Relaxed crystal structures

AgSiBO4 (R-3m), relaxed in r2SCAN+rVV10:
{"group": "R-3m", "cell": {"a": 4.968, "c": 22.332}, "sites": [["Ag", "6c", 0, 0, 0.1367], ["Si", "6c", 0, 0, 0.3991], ["B", "6c", 0, 0, 0.2654], ["O", "6c", 0, 0, 0.3285], ["O", "18h", 0.5081, 0.4919, 0.094]]}

KSiBO4 (R-3m), relaxed in r2SCAN+rVV10:
{"group": "R-3m", "cell": {"a": 5.007, "c": 23.329}, "sites": [["K", "6c", 0, 0, 0.135], ["Si", "6c", 0, 0, 0.3961], ["B", "6c", 0, 0, 0.268], ["O", "6c", 0, 0, 0.3285], ["O", "18h", 0.5075, 0.4925, 0.0898]]}

AgBeAsO4 (R-3m), relaxed in r2SCAN+rVV10:
{"group": "R-3m", "cell": {"a": 5.239, "c": 22.653}, "sites": [["Ag", "6c", 0, 0, 0.1364], ["As", "6c", 0, 0, 0.4052], ["Be", "6c", 0, 0, 0.2642], ["O", "6c", 0, 0, 0.3327], ["O", "18h", 0.5047, 0.4953, 0.1007]]}

NaBeAsO4 (R-3m), relaxed in r2SCAN+rVV10:
{"group": "R-3m", "cell": {"a": 5.233, "c": 22.199}, "sites": [["Na", "6c", 0, 0, 0.1383], ["As", "6c", 0, 0, 0.4073], ["Be", "6c", 0, 0, 0.2633], ["O", "6c", 0, 0, 0.3332], ["O", "18h", 0.5051, 0.4949, 0.1029]]}

AgAlSiO4 (R-3m), relaxed in r2SCAN+rVV10:
{"group": "R-3m", "cell": {"a": 5.363, "c": 22.755}, "sites": [["Ag", "6c", 0, 0, 0.1348], ["Si", "6c", 0, 0, 0.41], ["Al", "6c", 0, 0, 0.2653], ["O", "6c", 0, 0, 0.3398], ["O", "18h", 0.4972, 0.5028, 0.1018]]}
